Relaxed structures: Fm-3m LuS(100) on P-4m2 Ga2AsP(001) [zincblende (100)]

2 cells of LuS(100) on 2 of Ga2AsP(001), with [010] along [110]; the film is strained by +3.6% and +3.6% in the plane and −0.7% along its normal. The learned potential PET-MAD placed the film on the substrate, for up to three pairs of terminations. DFT then relaxed up to 6 Å on each side of the interface, with the rest of the substrate held and the rest of the film rigid, and the same atoms of each slab alone.

The interface (8 As, 16 Ga, 10 Lu, 8 P and 10 S atoms), relaxed in r2SCAN+rVV10:
52
Lattice="3.9122 3.9122 0 -3.9122 3.9122 0 0 0 48" pbc="T T F"
Ga -1.956 3.915 7.331
As 0.32 3.918 7.444
As 3.59 3.916 7.45
Ga -0.001 1.961 8.973
Ga 0.001 5.872 8.976
P -1.954 1.963 10.349
P -1.957 5.862 10.349
Ga -1.956 3.912 11.68
Ga 1.956 3.912 11.68
As 0 0 13.119
As 0 3.912 13.119
Ga 0 1.956 14.558
Ga 0 5.868 14.558
P -1.956 1.956 15.9
P 1.956 1.956 15.9
Ga -1.956 3.912 17.241
Ga 1.956 3.912 17.241
As 0 0 18.68
As 0 3.912 18.68
Ga 0 1.956 20.119
Ga 0 5.868 20.119
P -1.956 1.956 21.461
P 1.956 1.956 21.461
Ga -1.955 3.912 22.809
Ga 1.957 3.912 22.788
As 0.016 3.911 24.232
As 3.899 3.911 24.233
Ga 0.001 1.955 25.68
Ga 0.002 5.867 25.68
P -1.954 2.18 27.047
P -1.954 5.641 27.046
Ga 1.947 3.911 27.712
Lu 1.939 2.033 29.836
Lu 1.938 5.787 29.836
S -3.819 3.91 29.956
S -0.129 3.91 29.963
S 1.936 1.956 32.558
Lu -0.007 3.91 32.576
Lu 3.88 3.91 32.574
S 1.936 5.864 32.558
Lu 1.934 1.954 35.226
S -0.023 3.91 35.226
S 3.89 3.91 35.226
Lu 1.934 5.866 35.226
S 1.934 1.956 37.851
Lu -0.022 3.911 37.906
Lu 3.891 3.911 37.906
S 1.934 5.868 37.851
Lu 1.937 1.951 40.397
Lu 1.937 5.863 40.397
S -0.018 3.909 40.676
S 3.894 3.909 40.676

The slab of P-4m2 Ga2AsP(001) [zincblende (100)] alone (8 As, 16 Ga and 8 P atoms), relaxed in r2SCAN+rVV10:
32
Lattice="3.9122 3.9122 0 -3.9122 3.9122 0 0 0 33.6" pbc="T T F"
Ga -1.956 3.915 6.85
As 0.32 3.918 6.964
As 3.59 3.916 6.969
Ga -0.001 1.961 8.492
Ga 0.001 5.872 8.495
P -1.954 1.963 9.869
P -1.957 5.862 9.869
Ga -1.956 3.912 11.2
Ga 1.956 3.912 11.2
As 0 0 12.639
As 0 3.912 12.639
Ga 0 1.956 14.078
Ga 0 5.868 14.078
P -1.956 1.956 15.419
P 1.956 1.956 15.419
Ga -1.956 3.912 16.761
Ga 1.956 3.912 16.761
As 0 0 18.2
As 0 3.912 18.2
Ga 0 1.956 19.639
Ga 0 5.868 19.639
P -1.956 1.956 20.98
P 1.956 1.956 20.98
Ga -1.957 3.912 22.317
Ga 1.956 3.912 22.322
As -3.909 3.912 23.754
As -0.005 3.912 23.754
Ga -0.001 1.955 25.21
Ga -0.001 5.868 25.21
P -1.957 2.18 26.641
P -1.957 5.643 26.642
Ga 1.955 3.911 26.81

The strained slab of Fm-3m LuS(100) alone (10 Lu and 10 S atoms), relaxed in r2SCAN+rVV10:
20
Lattice="3.9122 3.9122 0 -3.9122 3.9122 0 0 0 24" pbc="T T F"
S -0.01 3.911 6.545
S 3.902 3.911 6.545
Lu 1.946 1.954 6.887
Lu 1.946 5.867 6.887
Lu -0.011 3.912 9.297
Lu 3.901 3.912 9.297
S 1.945 1.956 9.411
S 1.945 5.868 9.411
Lu 1.944 1.957 12.001
S -0.012 3.913 12.001
S 3.9 3.913 12.001
Lu 1.944 5.869 12.001
S 1.944 1.958 14.625
S 1.944 5.871 14.625
Lu -0.011 3.914 14.68
Lu 3.901 3.914 14.68
Lu 1.947 1.953 17.171
Lu 1.947 5.866 17.171
S -0.008 3.912 17.45
S 3.904 3.912 17.45

The interface (8 As, 16 Ga, 10 Lu, 8 P and 10 S atoms), relaxed in r2SCAN+rVV10:
52
Lattice="3.9122 3.9122 0 -3.9122 3.9122 0 0 0 48" pbc="T T F"
Ga -0.003 5.868 7.301
P -1.734 1.958 7.415
P 1.727 1.96 7.417
Ga -1.958 3.914 8.844
Ga 1.952 3.914 8.846
As -0.003 0.003 10.306
As -0.002 3.91 10.308
Ga 0 1.956 11.731
Ga 0 5.868 11.731
P -1.956 1.956 13.072
P 1.956 1.956 13.072
Ga -1.956 3.912 14.414
Ga 1.956 3.912 14.414
As 0 0 15.853
As 0 3.912 15.853
Ga 0 1.956 17.292
Ga 0 5.868 17.292
P -1.956 1.956 18.634
P 1.956 1.956 18.634
Ga -1.956 3.912 19.975
Ga 1.956 3.912 19.975
As 0 0 21.414
As 0 3.912 21.414
Ga 0 1.956 22.835
Ga 0.001 5.868 22.861
P -1.934 1.955 24.187
P 1.935 1.955 24.186
Ga -1.954 3.911 25.535
Ga 1.958 3.911 25.535
As 0.002 4.235 27.003
As 0.002 7.5 27.003
Ga -0.003 1.955 27.704
Lu -0.008 0.081 29.868
Lu -0.008 3.829 29.868
S -1.856 5.867 29.978
S 1.839 5.867 29.981
Lu -1.953 1.955 32.596
Lu 1.934 1.955 32.595
S -0.01 3.908 32.579
S 3.902 3.914 32.579
S 1.945 1.955 35.248
Lu -0.011 3.911 35.248
Lu 3.901 3.911 35.248
S 1.945 5.867 35.248
Lu 1.946 1.956 37.928
S -0.011 3.913 37.872
S 3.901 3.913 37.872
Lu 1.946 5.869 37.928
Lu -0.008 3.908 40.419
Lu 3.904 3.908 40.419
S 1.949 1.954 40.697
S 1.949 5.867 40.697

The slab of P-4m2 Ga2AsP(001) [zincblende (100)] alone (8 As, 16 Ga and 8 P atoms), relaxed in r2SCAN+rVV10:
32
Lattice="3.9122 3.9122 0 -3.9122 3.9122 0 0 0 33.6" pbc="T T F"
Ga -0.003 5.868 6.855
P -1.734 1.958 6.969
P 1.727 1.96 6.971
Ga -1.958 3.914 8.397
Ga 1.952 3.914 8.4
As -0.003 0.003 9.86
As -0.002 3.91 9.861
Ga 0 1.956 11.285
Ga 0 5.868 11.285
P -1.956 1.956 12.626
P 1.956 1.956 12.626
Ga -1.956 3.912 13.968
Ga 1.956 3.912 13.968
As 0 0 15.407
As 0 3.912 15.407
Ga 0 1.956 16.846
Ga 0 5.868 16.846
P -1.956 1.956 18.188
P 1.956 1.956 18.188
Ga -1.956 3.912 19.529
Ga 1.956 3.912 19.529
As 0 0 20.968
As 0 3.912 20.968
Ga 0 1.956 22.398
Ga 0 5.868 22.407
P -1.95 1.955 23.74
P 1.95 1.955 23.739
Ga -1.957 3.911 25.098
Ga 1.955 3.911 25.098
As -0.001 4.23 26.637
As -0.001 7.505 26.637
Ga -0.001 1.955 26.796
